Relaxed structures: Pd7Cu2

In Pd7Cu2, every Pd atom was replaced by Ni or Au. Each began in the structure of Pd7Cu2, and the atoms and the lattice relaxed within its symmetry.

Pd7Cu2 (C2/m), relaxed in PBEsol (our DFT code):
{"group": "C2/m", "cell": {"a": 11.487, "b": 3.827, "c": 6.002, "beta": 108.52}, "sites": [["Cu", "4i", 0.1686, 0.5, 0], ["Pd", "2a", 0, 0, 0], ["Pd", "4i", 0.0546, 0.5, 0.3266], ["Pd", "4i", 0.1142, 0, 0.6742], ["Pd", "4i", 0.2224, 0, 0.3238]]}

Pd7Cu2 (C2/m), relaxed in BEEF-vdW (VASP):
{"group": "C2/m", "cell": {"a": 11.801, "b": 3.917, "c": 6.186, "beta": 108.42}, "sites": [["Cu", "4i", 0.1683, 0.5, 0], ["Pd", "2a", 0, 0, 0], ["Pd", "4i", 0.0546, 0.5, 0.3266], ["Pd", "4i", 0.1144, 0, 0.6747], ["Pd", "4i", 0.2225, 0, 0.3232]]}

Ni7Cu2 (C2/m), spin-polarized, relaxed in PBEsol (our DFT code):
{"group": "C2/m", "cell": {"a": 10.451, "b": 3.486, "c": 5.503, "beta": 108.46}, "sites": [["Cu", "4i", 0.1666, 0.5, 0.0008], ["Ni", "2a", 0, 0, 0], ["Ni", "4i", 0.0557, 0.5, 0.3355], ["Ni", "4i", 0.1094, 0, 0.662], ["Ni", "4i", 0.2223, 0, 0.3389]]}

Ni7Cu2 (C2/m), spin-polarized, relaxed in BEEF-vdW (VASP):
{"group": "C2/m", "cell": {"a": 10.688, "b": 3.562, "c": 5.628, "beta": 108.43}, "sites": [["Cu", "4i", 0.1666, 0.5, 0.0008], ["Ni", "2a", 0, 0, 0], ["Ni", "4i", 0.0557, 0.5, 0.3356], ["Ni", "4i", 0.1092, 0, 0.6615], ["Ni", "4i", 0.2223, 0, 0.3394]]}

Au7Cu2 (C2/m), relaxed in PBEsol (our DFT code):
{"group": "C2/m", "cell": {"a": 12.128, "b": 3.988, "c": 6.231, "beta": 108.65}, "sites": [["Au", "2a", 0, 0, 0], ["Au", "4i", 0.0557, 0.5, 0.3298], ["Au", "4i", 0.1177, 0, 0.6845], ["Au", "4i", 0.2218, 0, 0.3144], ["Cu", "4i", 0.167, 0.5, 0.9988]]}

Au7Cu2 (C2/m), relaxed in BEEF-vdW (VASP):
{"group": "C2/m", "cell": {"a": 12.496, "b": 4.129, "c": 6.389, "beta": 108.76}, "sites": [["Au", "2a", 0, 0, 0], ["Au", "4i", 0.0557, 0.5, 0.3299], ["Au", "4i", 0.1183, 0, 0.6855], ["Au", "4i", 0.222, 0, 0.3132], ["Cu", "4i", 0.1663, 0.5, 0.9988]]}

Au7Cu2 (C2/m), relaxed in HSE06 (our DFT code):
{"group": "C2/m", "cell": {"a": 12.179, "b": 4.032, "c": 6.35, "beta": 108.37}, "sites": [["Au", "2a", 0, 0, 0], ["Au", "4i", 0.0556, 0.5, 0.3295], ["Au", "4i", 0.117, 0, 0.6829], ["Au", "4i", 0.2218, 0, 0.316], ["Cu", "4i", 0.167, 0.5, 0.9986]]}

Ni7Cu2 (C2/m), held on the lattice of Pd7Cu2, spin-polarized, relaxed in r2SCAN (our DFT code):
{"group": "C2/m", "cell": {"a": 11.58, "b": 3.841, "c": 6.065, "beta": 108.41}, "sites": [["Cu", "4i", 0.1642, 0.5, 0.0018], ["Ni", "2a", 0, 0, 0], ["Ni", "4i", 0.0567, 0.5, 0.3469], ["Ni", "4i", 0.1045, 0, 0.6525], ["Ni", "4i", 0.2213, 0, 0.3483]]}

Ni7Cu2 (C2/m), held on the lattice of Pd7Cu2, spin-polarized, relaxed in PBEsol (our DFT code):
{"group": "C2/m", "cell": {"a": 11.487, "b": 3.827, "c": 6.002, "beta": 108.52}, "sites": [["Cu", "4i", 0.1643, 0.5, 0.0019], ["Ni", "2a", 0, 0, 0], ["Ni", "4i", 0.0568, 0.5, 0.343], ["Ni", "4i", 0.1056, 0, 0.6526], ["Ni", "4i", 0.2215, 0, 0.3496]]}

Ni7Cu2 (C2/m), held on the lattice of Pd7Cu2, spin-polarized, relaxed in BEEF-vdW (VASP):
{"group": "C2/m", "cell": {"a": 11.801, "b": 3.917, "c": 6.186, "beta": 108.42}, "sites": [["Cu", "4i", 0.1638, 0.5, 0.003], ["Ni", "2a", 0, 0, 0], ["Ni", "4i", 0.0567, 0.5, 0.3443], ["Ni", "4i", 0.1046, 0, 0.6502], ["Ni", "4i", 0.2212, 0, 0.3521]]}
